Relaxed structures from a DFT study of interstitial B at the coincidence interface of RhAl(110) with O-terminated α-quartz SiO2(0001)

They can include metastable forms and reference structures, such as a clean host or a free molecule. Learned potentials proposed many of the starting structures, and made any amorphous part.

A slab (Al61BO72Rh61Si30, net moment 0.1 μB), relaxed in r2SCAN with the first 38 atoms held:
225
Lattice="0 8.4245 0 -14.8926 0 0 0 0 36.87" pbc="T T F"
Si -5.125 2.963 15.341
Si -7.641 7.001 15.289
Si -2.621 7.114 15.312
Si -10.2 2.523 15.372
Si -0.187 2.791 15.373
Si -12.622 6.789 15.406
O -1.437 8.027 15.895
O -3.936 3.695 16.121
O -11.61 2.44 16.175
O -14.025 6.661 16.205
O -8.972 6.839 16.205
O -6.437 7.47 16.239
O -1.427 2.673 16.416
O -6.325 2.757 16.416
O -9.073 2.814 16.507
O -14.063 3.468 16.507
O -3.625 6.866 16.564
O -11.574 7.216 16.624
Al -0.347 7.653 17.193
Al -12.498 3.417 17.413
Al -9.851 7.687 17.483
Al -3.614 3.521 17.828
Al -6.742 3.625 17.899
Al -0.682 3.595 17.859
Al -6.664 7.776 17.946
Al -9.608 3.59 18.023
Al -3.731 7.873 18.018
Rh -2.101 1.332 18.122
Al -12.581 7.77 18.12
Rh -14.122 1.272 18.214
Rh -8.294 1.284 18.189
Rh -11.154 1.368 18.217
Rh -5.258 1.433 18.183
Rh -11.219 5.459 18.215
Rh -14.065 5.607 18.196
Rh -8.239 5.644 18.19
Rh -5.18 5.597 18.221
Rh -2.212 5.625 18.195
O -2.75 1.036 6.499
O -8.439 1.5 6.645
O -6.136 5.407 6.628
O -11.153 5.582 6.606
O -4.103 1.057 6.681
O -13.622 1.514 6.816
O -1.945 4.703 6.778
O -10.153 6.41 7.567
O -5.233 6.353 7.574
O -7.538 2.225 7.77
O -12.613 2.354 7.75
Si -8.527 0.998 8.18
Si -3.43 1.279 8.244
Si -6.11 5.149 8.223
Si -11.075 5.22 8.18
Si -2.045 4.264 8.331
Si -13.467 1.124 8.382
O -2.78 2.787 8.406
O -10.4 3.882 8.716
O -7.963 8.017 8.658
O -12.764 8.185 8.821
O -2.748 8.322 8.807
O -5.372 3.91 8.884
O -9.789 1.352 9.118
O -0.625 3.974 9.095
O -2.642 5.586 9.11
O -4.756 1.388 9.219
O -7.347 5.527 9.181
O -12.265 5.624 9.189
O -14.658 1.446 9.415
Si -10.301 2.715 9.815
Si -7.879 6.906 9.822
Si -2.875 7.042 9.807
Si -12.751 6.986 9.907
Si -5.294 2.707 9.957
Si -0.334 2.789 10.14
O -11.739 2.402 10.496
O -9.327 6.582 10.476
O -14.214 6.783 10.521
O -4.344 6.966 10.496
O -6.758 2.419 10.594
O -1.681 2.394 10.929
O -9.271 3.175 10.969
O -1.808 7.322 11.013
O -6.887 7.451 10.974
O -4.261 3.161 11.122
O -11.75 7.338 11.13
O -14.118 3.273 11.21
Si -5.421 7.315 11.644
Si -12.656 2.884 11.743
Si -7.829 2.985 11.665
Si -10.259 7.104 11.69
Si -0.361 7.159 11.69
Si -2.863 2.931 11.886
O -9.689 0.086 12.223
O -7.355 4.411 12.238
O -5.078 0.289 12.392
O -12.023 4.199 12.415
O -14.749 0.049 12.514
O -2.446 4.347 12.542
O -12.724 1.697 12.839
O -0.384 5.97 12.782
O -5.463 6.131 12.751
O -7.978 1.952 12.901
O -10.267 6.045 12.926
O -3.006 1.811 13.031
Si -8.834 0.704 13.44
Si -6.4 4.995 13.406
Si -13.699 0.651 13.589
Si -4.081 0.746 13.585
Si -11.129 4.848 13.581
Si -1.36 4.96 13.558
O -5.506 3.806 14.016
O -0.426 3.776 14.144
O -3.324 7.839 14.069
O -7.843 8.045 14.074
O -10.203 3.737 14.289
O -12.768 7.931 14.273
O -9.878 1.15 14.603
O -7.311 5.573 14.606
O -12.121 5.423 14.739
O -14.468 1.421 14.796
O -4.811 1.446 14.836
O -2.077 5.683 14.8
Al -0.718 1.443 20.143
Al -6.706 1.458 20.131
Al -3.683 1.471 20.081
Rh -2.199 3.542 20.119
Rh -14.127 3.569 20.137
Al -6.684 5.681 20.122
Al -3.69 5.668 20.148
Al -0.728 5.676 20.113
Al -9.66 1.448 20.168
Al -12.64 1.462 20.167
Rh -11.141 3.546 20.184
Rh -8.149 3.573 20.156
Rh -5.186 3.569 20.155
Al -12.633 5.652 20.189
Al -9.666 5.677 20.159
Rh -14.136 7.746 20.195
Rh -11.121 7.768 20.185
Rh -8.163 7.778 20.183
Rh -5.185 7.797 20.161
Rh -2.219 7.801 20.173
Al -12.632 3.562 22.218
Al -9.659 3.568 22.225
Al -6.662 3.57 22.224
Al -3.698 3.565 22.202
Al -0.713 3.567 22.195
Al -12.636 7.779 22.224
Al -9.64 7.779 22.242
Al -6.684 7.786 22.219
Al -3.686 7.794 22.215
Al -0.729 7.783 22.236
Rh -14.124 1.459 22.265
Rh -11.144 1.46 22.285
Rh -8.165 1.479 22.269
Rh -5.182 1.465 22.252
Rh -2.209 1.482 22.267
Rh -14.129 5.678 22.279
Rh -11.141 5.677 22.277
Rh -8.16 5.67 22.27
Rh -5.186 5.688 22.257
Rh -2.207 5.671 22.251
Al -6.671 1.471 24.35
Rh -14.112 3.571 24.331
Rh -8.165 3.573 24.349
Rh -5.185 3.571 24.337
Rh -2.208 3.575 24.337
Al -3.704 5.682 24.34
Al -0.72 5.695 24.348
Rh -8.165 7.791 24.346
Rh -5.191 7.79 24.345
Al -12.64 1.469 24.37
Al -9.653 1.471 24.363
Al -3.687 1.474 24.369
Al -0.727 1.467 24.371
Rh -11.143 3.576 24.351
Al -12.625 5.686 24.354
Al -9.651 5.678 24.363
Al -6.68 5.677 24.351
Rh -14.122 7.802 24.362
Rh -11.14 7.791 24.35
Rh -2.215 7.806 24.353
Rh -11.147 1.474 26.421
Rh -8.164 1.467 26.419
Rh -5.181 1.48 26.424
Al -0.679 3.623 26.372
Rh -5.204 5.646 26.409
Rh -14.101 5.703 26.408
Rh -11.14 5.683 26.421
Rh -8.168 5.675 26.417
Rh -2.221 5.699 26.38
Rh -14.163 1.447 26.49
Rh -2.164 1.472 26.53
Al -12.623 3.574 26.476
Al -9.652 3.575 26.488
Al -6.688 3.567 26.489
Al -3.711 3.574 26.465
Al -12.604 7.796 26.478
Al -9.656 7.785 26.483
Al -6.693 7.779 26.464
Al -3.724 7.777 26.468
Al -0.728 7.772 26.51
B -0.67 2.045 28.169
Rh -14.139 3.553 28.435
Rh -2.136 3.717 28.391
Rh -5.261 7.732 28.448
Rh -11.154 3.58 28.479
Rh -8.159 3.562 28.485
Rh -2.235 7.645 28.521
Rh -14.091 7.774 28.535
Rh -11.135 7.796 28.484
Rh -8.174 7.778 28.471
Al -3.798 1.289 28.6
Al -9.648 1.465 28.64
Rh -5.128 3.547 28.567
Al -9.658 5.679 28.634
Al -3.751 5.698 28.59
Al -0.655 5.672 28.576
Al -12.611 1.461 28.658
Al -6.702 1.457 28.662
Al -6.704 5.646 28.658
Al -12.622 5.703 28.661
Rh -1.688 1.514 29.822
Al -3.431 3.256 30.345
Al -0.652 7.876 30.394

A slab (Al61BO72Rh61Si30, net moment 0.9 μB), relaxed in r2SCAN with the first 38 atoms held:
225
Lattice="0 8.4245 0 -14.8926 0 0 0 0 36.87" pbc="T T F"
Si -5.125 2.963 15.341
Si -7.641 7.001 15.289
Si -2.621 7.114 15.312
Si -10.2 2.523 15.372
Si -0.187 2.791 15.373
Si -12.622 6.789 15.406
O -1.437 8.027 15.895
O -3.936 3.695 16.121
O -11.61 2.44 16.175
O -14.025 6.661 16.205
O -8.972 6.839 16.205
O -6.437 7.47 16.239
O -1.427 2.673 16.416
O -6.325 2.757 16.416
O -9.073 2.814 16.507
O -14.063 3.468 16.507
O -3.625 6.866 16.564
O -11.574 7.216 16.624
Al -0.347 7.653 17.193
Al -12.498 3.417 17.413
Al -9.851 7.687 17.483
Al -3.614 3.521 17.828
Al -6.742 3.625 17.899
Al -0.682 3.595 17.859
Al -6.664 7.776 17.946
Al -9.608 3.59 18.023
Al -3.731 7.873 18.018
Rh -2.101 1.332 18.122
Al -12.581 7.77 18.12
Rh -14.122 1.272 18.214
Rh -8.294 1.284 18.189
Rh -11.154 1.368 18.217
Rh -5.258 1.433 18.183
Rh -11.219 5.459 18.215
Rh -14.065 5.607 18.196
Rh -8.239 5.644 18.19
Rh -5.18 5.597 18.221
Rh -2.212 5.625 18.195
O -8.456 1.501 6.618
O -6.761 4.587 6.621
O -11.151 5.628 6.597
O -13.548 1.471 6.727
O -3.005 7.36 6.847
O -3.784 0.184 6.974
O -2.882 5.017 7.05
B -3.674 6.172 7.139
O -4.964 6.166 7.567
O -10.198 6.467 7.595
O -7.552 2.249 7.714
O -12.58 2.327 7.688
Si -6.077 5.054 8.02
Si -8.537 1.031 8.165
Si -11.107 5.246 8.168
Si -13.474 1.12 8.309
O -2.877 2.578 8.254
Si -3.475 1.017 8.403
Si -2.379 4.197 8.372
O -10.421 3.917 8.71
O -7.938 8.074 8.659
O -5.328 3.869 8.826
O -0.804 3.926 8.772
O -12.817 8.182 8.808
O -9.8 1.386 9.096
O -12.342 5.618 9.14
O -7.129 5.658 9.103
O -4.872 1.294 9.199
O -2.654 8.303 9.241
O -14.702 1.491 9.277
O -2.718 5.414 9.482
Si -10.323 2.741 9.801
Si -7.812 6.931 9.79
Si -5.33 2.679 9.907
Si -0.382 2.866 9.934
Si -12.78 6.982 9.891
Si -2.884 6.924 10.106
O -9.27 6.549 10.419
O -11.763 2.415 10.466
O -6.799 2.453 10.551
O -14.231 6.809 10.556
O -4.393 6.94 10.658
O -1.687 2.513 10.814
O -9.301 3.197 10.962
O -14.132 3.392 10.961
O -6.927 7.503 11.017
O -4.269 3.104 11.064
O -11.714 7.304 11.06
O -1.835 7.141 11.315
Si -10.225 7.056 11.631
Si -12.744 2.928 11.651
Si -7.857 2.989 11.651
Si -5.497 7.344 11.746
Si -2.862 2.946 11.834
Si -0.316 7.076 11.809
O -9.693 0.036 12.213
O -7.379 4.404 12.249
O -12.108 4.204 12.395
O -5.127 0.329 12.45
O -2.467 4.35 12.536
O -14.781 8.41 12.617
O -12.879 1.735 12.739
O -0.241 5.847 12.848
O -10.268 5.979 12.85
O -2.972 1.784 12.945
O -7.998 1.928 12.861
O -5.554 6.176 12.86
Si -8.845 0.682 13.423
Si -6.454 4.98 13.445
Si -11.163 4.826 13.542
Si -13.705 0.658 13.613
Si -4.051 0.762 13.578
Si -1.36 4.929 13.557
O -5.532 3.794 14.016
O -0.475 3.698 14.111
O -3.314 7.846 14.065
O -7.843 8.033 14.063
O -10.245 3.713 14.259
O -12.732 7.961 14.284
O -9.875 1.151 14.591
O -12.121 5.438 14.711
O -7.366 5.537 14.651
O -14.433 1.417 14.845
O -4.744 1.467 14.843
O -2.067 5.69 14.78
Al -0.718 1.443 20.142
Al -6.706 1.46 20.132
Al -3.685 1.471 20.08
Rh -2.2 3.542 20.118
Rh -14.126 3.568 20.134
Al -6.683 5.682 20.123
Al -3.691 5.668 20.149
Al -0.728 5.674 20.113
Al -9.661 1.449 20.17
Al -12.638 1.463 20.166
Rh -11.141 3.545 20.185
Rh -8.149 3.574 20.157
Rh -5.185 3.569 20.158
Al -12.632 5.651 20.189
Al -9.665 5.677 20.16
Rh -14.135 7.744 20.19
Rh -11.118 7.767 20.183
Rh -8.162 7.779 20.183
Rh -5.186 7.797 20.161
Rh -2.221 7.801 20.171
Al -12.636 3.562 22.226
Al -9.662 3.568 22.226
Al -6.661 3.572 22.226
Al -3.695 3.566 22.209
Al -0.712 3.566 22.196
Rh -2.207 5.667 22.248
Al -12.634 7.777 22.219
Al -9.638 7.781 22.245
Al -6.685 7.788 22.221
Al -3.689 7.792 22.214
Al -0.728 7.778 22.228
Rh -14.123 1.458 22.255
Rh -11.145 1.46 22.287
Rh -8.165 1.481 22.271
Rh -5.182 1.466 22.255
Rh -2.211 1.481 22.262
Rh -14.13 5.672 22.27
Rh -11.139 5.677 22.277
Rh -8.159 5.672 22.27
Rh -5.187 5.691 22.259
Al -0.717 1.469 24.346
Rh -14.12 3.575 24.333
Rh -8.168 3.576 24.346
Rh -5.186 3.58 24.34
Rh -2.205 3.584 24.34
Al -3.697 5.678 24.346
Rh -14.121 7.787 24.333
Rh -11.138 7.785 24.349
Rh -8.161 7.795 24.35
Rh -5.19 7.791 24.35
Rh -2.213 7.785 24.337
Al -12.64 1.468 24.372
Al -9.659 1.471 24.371
Al -6.667 1.473 24.356
Al -3.691 1.476 24.365
Rh -11.143 3.578 24.354
Al -12.633 5.679 24.354
Al -9.648 5.68 24.363
Al -6.681 5.682 24.355
Al -0.718 5.68 24.355
Rh -14.131 1.455 26.422
Rh -11.145 1.472 26.433
Rh -8.166 1.47 26.421
Rh -5.188 1.503 26.435
Rh -2.184 1.477 26.423
Rh -14.107 5.696 26.4
Rh -11.138 5.679 26.421
Rh -8.167 5.685 26.421
Rh -5.198 5.655 26.42
Rh -2.216 5.675 26.412
Al -12.639 3.573 26.479
Al -9.654 3.576 26.491
Al -6.707 3.577 26.47
Al -3.693 3.573 26.48
Al -0.691 3.564 26.465
Al -12.611 7.793 26.458
Al -9.657 7.788 26.486
Al -6.678 7.79 26.482
Al -3.72 7.796 26.45
Al -0.712 7.803 26.472
Rh -11.15 3.556 28.48
Rh -8.161 3.575 28.487
Rh -14.123 3.668 28.46
Rh -2.216 3.659 28.521
Rh -14.099 7.688 28.474
Rh -2.209 7.699 28.466
Rh -11.148 7.797 28.477
Rh -8.168 7.787 28.478
Rh -5.201 7.802 28.459
Al -3.578 1.4 28.555
Al -12.767 1.474 28.639
Al -9.656 1.467 28.63
Al -6.695 1.461 28.649
Rh -5.2 3.56 28.552
Al -12.594 5.667 28.644
Al -9.665 5.678 28.631
Al -6.686 5.691 28.65
Al -3.739 5.74 28.562
Al -0.702 5.668 28.603
Rh -0.672 1.5 28.839
Al -0.713 8.132 30.341
Al -3.681 3.572 30.367

A slab (Al61O72Rh61Si30, net moment 3.5 μB), relaxed in r2SCAN with the first 38 atoms held:
224
Lattice="0 8.4245 0 -14.8926 0 0 0 0 36.87" pbc="T T F"
Si -5.125 2.963 15.341
Si -7.641 7.001 15.289
Si -2.621 7.114 15.312
Si -10.2 2.523 15.372
Si -0.187 2.791 15.373
Si -12.622 6.789 15.406
O -1.437 8.027 15.895
O -3.936 3.695 16.121
O -11.61 2.44 16.175
O -14.025 6.661 16.205
O -8.972 6.839 16.205
O -6.437 7.47 16.239
O -1.427 2.673 16.416
O -6.325 2.757 16.416
O -9.073 2.814 16.507
O -14.063 3.468 16.507
O -3.625 6.866 16.564
O -11.574 7.216 16.624
Al -0.347 7.653 17.193
Al -12.498 3.417 17.413
Al -9.851 7.687 17.483
Al -3.614 3.521 17.828
Al -6.742 3.625 17.899
Al -0.682 3.595 17.859
Al -6.664 7.776 17.946
Al -9.608 3.59 18.023
Al -3.731 7.873 18.018
Rh -2.101 1.332 18.122
Al -12.581 7.77 18.12
Rh -14.122 1.272 18.214
Rh -8.294 1.284 18.189
Rh -11.154 1.368 18.217
Rh -5.258 1.433 18.183
Rh -11.219 5.459 18.215
Rh -14.065 5.607 18.196
Rh -8.239 5.644 18.19
Rh -5.18 5.597 18.221
Rh -2.212 5.625 18.195
O -4.926 0.225 6.464
O -8.582 1.342 6.589
O -11.067 5.586 6.599
O -3.973 1.044 6.685
O -5.838 5.485 6.721
O -1.967 4.727 6.819
O -13.779 1.423 6.874
O -7.616 2.149 7.57
O -10.092 6.372 7.599
O -12.688 2.233 7.733
Si -8.545 0.947 8.162
Si -11.024 5.161 8.162
O -2.675 2.617 8.266
Si -1.952 4.114 8.333
Si -5.6 5.439 8.339
Si -13.497 0.998 8.416
Si -3.466 1.217 8.374
O -4.489 6.558 8.589
O -10.371 3.797 8.653
O -7.884 8.034 8.681
O -12.76 8.056 8.767
O -2.734 8.291 8.773
O -0.482 3.739 8.93
O -5.189 3.949 8.851
O -9.757 1.315 9.156
O -4.809 1.408 9.24
O -12.225 5.523 9.166
O -7.006 5.65 9.164
O -2.473 5.331 9.257
O -14.592 1.294 9.557
Si -3.085 6.862 9.649
Si -10.295 2.687 9.815
Si -7.702 6.92 9.835
Si -5.29 2.791 9.945
Si -12.694 6.892 9.893
Si -0.287 2.699 10.139
O -11.737 2.391 10.489
O -6.78 2.539 10.528
O -9.142 6.515 10.488
O -14.095 6.681 10.602
O -1.738 7.243 10.737
O -1.696 2.451 10.882
O -4.122 6.942 10.934
O -9.295 3.197 10.974
O -11.604 7.284 11.018
O -6.781 7.531 11.007
O -4.274 3.127 11.161
O -14.118 3.263 11.215
Si -7.84 3.019 11.649
Si -10.146 7.048 11.641
Si -0.414 7.124 11.583
Si -12.658 2.856 11.742
Si -5.382 7.348 11.798
Si -2.858 2.929 11.895
O -9.642 0.047 12.208
O -7.387 4.433 12.269
O -12.024 4.161 12.438
O -14.801 0.02 12.465
O -5.146 0.362 12.517
O -2.485 4.322 12.604
O -12.748 1.65 12.814
O -0.462 5.989 12.753
O -7.964 1.947 12.86
O -10.232 6.005 12.892
O -5.557 6.198 12.93
O -2.956 1.785 13.024
Si -8.813 0.703 13.418
Si -13.758 0.616 13.545
Si -6.455 4.99 13.464
Si -4.049 0.765 13.619
Si -11.116 4.841 13.571
Si -1.376 4.97 13.566
O -5.548 3.78 14.023
O -3.314 7.834 14.07
O -7.832 8.046 14.081
O -0.416 3.805 14.167
O -10.194 3.742 14.303
O -12.815 7.918 14.27
O -9.859 1.162 14.584
O -12.092 5.435 14.739
O -7.371 5.526 14.683
O -14.496 1.42 14.768
O -2.072 5.677 14.836
O -4.728 1.455 14.906
Al -0.717 1.441 20.141
Al -6.706 1.458 20.131
Al -3.685 1.469 20.08
Rh -2.199 3.539 20.117
Rh -14.126 3.568 20.135
Al -6.683 5.68 20.123
Al -3.69 5.665 20.148
Al -0.728 5.672 20.113
Al -9.66 1.448 20.169
Al -12.637 1.461 20.166
Rh -11.141 3.544 20.185
Rh -8.148 3.574 20.157
Rh -5.184 3.568 20.158
Al -12.631 5.65 20.188
Al -9.665 5.676 20.159
Rh -14.135 7.742 20.189
Rh -11.117 7.767 20.184
Rh -8.161 7.778 20.183
Rh -5.185 7.795 20.161
Rh -2.22 7.799 20.171
Al -12.636 3.561 22.226
Al -9.661 3.567 22.225
Al -6.66 3.571 22.226
Al -3.694 3.565 22.209
Al -0.711 3.565 22.196
Rh -2.207 5.666 22.248
Al -12.633 7.775 22.218
Al -9.637 7.779 22.245
Al -6.684 7.786 22.221
Al -3.688 7.79 22.214
Al -0.727 7.776 22.228
Rh -14.122 1.457 22.255
Rh -11.144 1.459 22.287
Rh -8.164 1.48 22.271
Rh -5.181 1.465 22.255
Rh -2.21 1.479 22.262
Rh -14.129 5.671 22.27
Rh -11.139 5.675 22.277
Rh -8.158 5.671 22.27
Rh -5.186 5.689 22.259
Al -0.716 1.467 24.346
Rh -14.12 3.573 24.333
Rh -8.167 3.574 24.346
Rh -5.186 3.579 24.34
Rh -2.204 3.582 24.339
Al -3.697 5.676 24.346
Rh -14.12 7.786 24.333
Rh -11.138 7.784 24.349
Rh -8.161 7.794 24.35
Rh -5.189 7.789 24.349
Rh -2.212 7.783 24.337
Al -12.64 1.467 24.372
Al -9.659 1.47 24.371
Al -6.666 1.472 24.356
Al -3.69 1.475 24.365
Rh -11.142 3.577 24.354
Al -12.632 5.678 24.354
Al -9.647 5.678 24.363
Al -6.68 5.681 24.355
Al -0.718 5.679 24.355
Rh -14.13 1.453 26.422
Rh -11.144 1.47 26.433
Rh -8.165 1.468 26.421
Rh -5.188 1.501 26.435
Rh -2.184 1.475 26.423
Rh -14.106 5.694 26.4
Rh -11.137 5.677 26.421
Rh -8.166 5.683 26.421
Rh -5.197 5.653 26.419
Rh -2.215 5.673 26.412
Al -3.719 7.794 26.45
Al -12.638 3.572 26.479
Al -9.654 3.574 26.491
Al -6.706 3.575 26.47
Al -3.693 3.571 26.48
Al -0.69 3.563 26.465
Al -12.61 7.791 26.458
Al -9.656 7.787 26.486
Al -6.678 7.789 26.481
Al -0.711 7.801 26.472
Rh -11.15 3.554 28.48
Rh -8.161 3.573 28.487
Rh -14.122 3.666 28.46
Rh -2.215 3.657 28.52
Rh -14.098 7.687 28.474
Rh -2.209 7.697 28.466
Rh -11.147 7.795 28.476
Rh -8.167 7.786 28.478
Rh -5.2 7.8 28.459
Al -3.577 1.399 28.554
Al -12.766 1.472 28.639
Al -9.655 1.466 28.629
Al -6.695 1.459 28.648
Rh -5.199 3.558 28.551
Al -12.594 5.665 28.644
Al -9.664 5.676 28.631
Al -6.685 5.689 28.649
Al -3.739 5.738 28.561
Al -0.701 5.666 28.603
Rh -0.671 1.498 28.839
Al -0.712 8.13 30.34
Al -3.68 3.57 30.366

A slab (Al61BO72Rh61Si30, net moment 1 μB), relaxed in r2SCAN with the first 38 atoms held:
225
Lattice="0 8.4245 0 -14.8926 0 0 0 0 36.87" pbc="T T F"
Si -5.125 2.963 15.341
Si -7.641 7.001 15.289
Si -2.621 7.114 15.312
Si -10.2 2.523 15.372
Si -0.187 2.791 15.373
Si -12.622 6.789 15.406
O -1.437 8.027 15.895
O -3.936 3.695 16.121
O -11.61 2.44 16.175
O -14.025 6.661 16.205
O -8.972 6.839 16.205
O -6.437 7.47 16.239
O -1.427 2.673 16.416
O -6.325 2.757 16.416
O -9.073 2.814 16.507
O -14.063 3.468 16.507
O -3.625 6.866 16.564
O -11.574 7.216 16.624
Al -0.347 7.653 17.193
Al -12.498 3.417 17.413
Al -9.851 7.687 17.483
Al -3.614 3.521 17.828
Al -6.742 3.625 17.899
Al -0.682 3.595 17.859
Al -6.664 7.776 17.946
Al -9.608 3.59 18.023
Al -3.731 7.873 18.018
Rh -2.101 1.332 18.122
Al -12.581 7.77 18.12
Rh -14.122 1.272 18.214
Rh -8.294 1.284 18.189
Rh -11.154 1.368 18.217
Rh -5.258 1.433 18.183
Rh -11.219 5.459 18.215
Rh -14.065 5.607 18.196
Rh -8.239 5.644 18.19
Rh -5.18 5.597 18.221
Rh -2.212 5.625 18.195
O -11.002 5.382 6.428
O -2.841 1.203 6.49
O -6.069 5.122 6.526
O -4.187 1.239 6.742
O -8.404 1.634 6.682
O -0.139 1.523 7.18
O -0.698 3.947 7.216
B -14.723 2.892 7.32
O -9.972 6.262 7.306
O -5.179 6.18 7.363
O -7.544 2.345 7.844
O -13.465 2.883 7.985
Si -11.036 5.277 8.042
Si -6.087 5.079 8.142
Si -8.54 1.107 8.209
Si -3.383 1.354 8.264
Si -13.906 1.312 8.397
O -2.715 2.859 8.481
Si -1.731 4.171 8.493
O -12.913 0.058 8.602
O -2.403 5.648 8.75
O -7.992 8.112 8.657
O -2.704 8.354 8.72
O -10.526 3.973 8.795
O -12.238 5.946 8.86
O -5.356 3.94 8.972
O -7.341 5.587 9.007
O -9.857 1.444 9.075
O -4.672 1.425 9.296
Si -2.736 7.012 9.645
Si -12.698 7.251 9.683
O -14.733 1.377 9.786
Si -10.369 2.773 9.849
O -0.735 3.989 9.759
Si -7.804 6.936 9.751
Si -5.289 2.717 10.021
O -4.179 6.855 10.401
O -11.801 2.43 10.529
O -9.208 6.584 10.477
O -14.058 6.892 10.451
O -6.779 2.397 10.589
Si -0.427 2.649 10.59
O -6.713 7.432 10.826
O -11.601 7.549 10.838
O -1.67 7.259 10.853
O -9.288 3.188 10.974
O -1.822 2.155 11.197
O -4.32 3.185 11.233
Si -5.269 7.267 11.54
O -14.189 3.094 11.635
Si -10.224 7.164 11.595
Si -0.253 7.166 11.608
Si -7.837 2.994 11.664
Si -12.626 2.818 11.868
Si -2.953 2.94 12.042
O -9.637 0.114 12.189
O -7.324 4.419 12.205
O -4.944 0.252 12.297
O -12.008 4.174 12.449
O -14.698 0.053 12.484
O -2.396 4.378 12.51
O -0.314 5.968 12.699
O -5.397 6.108 12.671
O -10.368 6.1 12.825
O -12.551 1.604 12.926
O -7.973 1.98 12.915
O -3.141 1.957 13.291
Si -8.823 0.72 13.441
Si -6.359 5.01 13.368
Si -1.302 4.995 13.522
Si -13.667 0.639 13.592
Si -4.148 0.744 13.632
Si -11.114 4.872 13.579
O -5.482 3.83 14.018
O -3.352 7.861 14.1
O -7.843 8.061 14.082
O -0.413 3.814 14.171
O -10.178 3.767 14.298
O -12.775 7.899 14.266
O -9.887 1.159 14.585
O -7.284 5.607 14.551
O -12.096 5.429 14.748
O -2.047 5.725 14.741
O -14.47 1.436 14.755
O -4.986 1.401 14.839
Al -0.719 1.443 20.142
Al -6.706 1.46 20.132
Al -3.686 1.472 20.081
Rh -2.2 3.543 20.118
Rh -14.127 3.568 20.134
Al -6.683 5.682 20.123
Al -3.692 5.668 20.149
Al -0.728 5.674 20.113
Al -9.661 1.45 20.17
Al -12.637 1.463 20.167
Rh -11.142 3.546 20.185
Rh -8.149 3.574 20.157
Rh -5.185 3.57 20.158
Al -12.632 5.651 20.189
Al -9.666 5.677 20.16
Rh -14.135 7.744 20.19
Rh -11.119 7.767 20.184
Rh -8.162 7.779 20.183
Rh -5.187 7.798 20.161
Rh -2.221 7.801 20.171
Al -12.637 3.562 22.226
Al -9.662 3.568 22.226
Al -6.661 3.572 22.226
Al -3.695 3.567 22.209
Al -0.712 3.567 22.197
Rh -2.207 5.668 22.248
Al -12.634 7.777 22.219
Al -9.638 7.781 22.245
Al -6.685 7.788 22.221
Al -3.689 7.792 22.214
Al -0.728 7.778 22.229
Rh -14.123 1.459 22.255
Rh -11.145 1.461 22.287
Rh -8.165 1.481 22.271
Rh -5.182 1.466 22.256
Rh -2.211 1.481 22.262
Rh -14.13 5.672 22.27
Rh -11.14 5.677 22.277
Rh -8.159 5.672 22.27
Rh -5.187 5.691 22.26
Al -0.717 1.469 24.346
Rh -14.121 3.575 24.333
Rh -8.168 3.576 24.347
Rh -5.187 3.581 24.34
Rh -2.205 3.584 24.34
Al -3.697 5.679 24.346
Rh -14.121 7.787 24.334
Rh -11.139 7.786 24.35
Rh -8.162 7.795 24.35
Rh -2.213 7.786 24.337
Al -12.641 1.469 24.372
Al -9.659 1.472 24.371
Al -6.667 1.474 24.356
Al -3.691 1.477 24.365
Rh -11.143 3.579 24.355
Al -12.633 5.68 24.354
Al -9.648 5.68 24.363
Al -6.681 5.683 24.355
Al -0.719 5.681 24.356
Rh -5.19 7.791 24.35
Rh -14.131 1.455 26.422
Rh -11.145 1.472 26.433
Rh -8.166 1.47 26.421
Rh -5.189 1.503 26.435
Rh -2.184 1.478 26.423
Rh -14.107 5.696 26.4
Rh -11.138 5.679 26.421
Rh -8.167 5.685 26.422
Rh -5.198 5.655 26.42
Rh -2.216 5.675 26.412
Al -12.639 3.574 26.48
Al -9.654 3.576 26.491
Al -6.707 3.577 26.47
Al -3.693 3.574 26.48
Al -0.691 3.565 26.466
Al -12.611 7.793 26.458
Al -9.657 7.788 26.486
Al -6.678 7.791 26.482
Al -3.72 7.796 26.45
Al -0.712 7.803 26.472
Rh -11.151 3.556 28.48
Rh -8.162 3.575 28.487
Rh -14.123 3.668 28.46
Rh -2.216 3.659 28.521
Rh -14.099 7.689 28.474
Rh -2.209 7.699 28.466
Rh -11.148 7.797 28.477
Rh -8.168 7.788 28.478
Rh -5.201 7.802 28.459
Al -3.578 1.401 28.555
Al -12.767 1.474 28.639
Al -9.656 1.468 28.63
Al -6.695 1.461 28.649
Rh -5.2 3.56 28.552
Al -12.594 5.667 28.645
Al -9.665 5.678 28.631
Al -6.686 5.691 28.65
Al -3.739 5.74 28.562
Al -0.702 5.668 28.603
Rh -0.672 1.5 28.839
Al -0.713 8.132 30.341
Al -3.681 3.572 30.367
